Relaxed structures from a DFT study of gaseous BeO; name: beryllium monoxide

They can include metastable forms and fragments. An ion may have rearranged or come apart. Learned potentials proposed many of the starting structures.

The neutral form of BeO (1 Be and 1 O atoms, singlet), relaxed in ωB97X-D3(BJ):
2
pbc="F F F"
Be 0.648 0.107 0.082
O -0.648 -0.107 -0.082

The cation of BeO (1 Be and 1 O atoms, charge +1, doublet), relaxed in ωB97X-D3(BJ):
2
pbc="F F F"
Be 0.701 0.095 0.093
O -0.701 -0.095 -0.093

The anion of BeO (1 Be and 1 O atoms, charge -1, doublet), relaxed in ωB97X-D3(BJ):
2
pbc="F F F"
Be 0.671 0.091 0.089
O -0.671 -0.091 -0.089
